Relaxed structures: MgAl2S4 on In2Se3-oct

In the stack, the two sheets are strained by up to about 3% to share a cell.

The stack (Al8In6Mg4S16Se9), relaxed in r2SCAN+rVV10:
43
Lattice="7.1728 0 0 3.5864 6.2118 0 0 0 33.2923" pbc="T T F"
Se 3.585 2.068 7.061
Se 7.171 4.139 7.061
Se 3.585 6.21 7.063
In 5.975 2.07 8.237
In 2.389 4.138 8.236
In 5.977 6.21 8.237
Se 5.976 2.069 10.758
Se 2.39 4.138 10.756
Se 5.976 6.209 10.759
In 1.198 2.074 12.408
In 4.784 4.133 12.407
In 8.36 6.21 12.406
Se 3.587 2.068 13.689
Se 7.175 4.141 13.687
Se 10.753 6.207 13.659
S 3.898 0.165 17.238
S 2.103 3.274 17.238
S 5.685 3.27 17.24
S 0.314 0.17 17.273
Al 2.111 1.206 18.244
Al 5.684 1.203 18.245
Al 3.895 4.304 18.245
Al 7.48 4.306 18.236
S 2.108 1.213 20.396
S 5.69 1.212 20.396
S 3.898 4.316 20.396
S 7.484 4.318 20.389
Mg 0.313 0.18 21.801
Mg 3.899 0.18 21.802
Mg 2.106 3.285 21.802
Mg 5.692 3.285 21.802
S 3.896 2.245 23.207
S 7.483 2.245 23.205
S 5.689 5.351 23.205
S 9.276 5.351 23.205
Al 7.483 2.238 25.35
Al 5.69 5.344 25.35
Al 9.276 5.344 25.35
Al 3.896 2.238 25.351
S 0.311 0.167 26.349
S 3.897 0.167 26.349
S 2.104 3.273 26.349
S 5.691 3.273 26.349
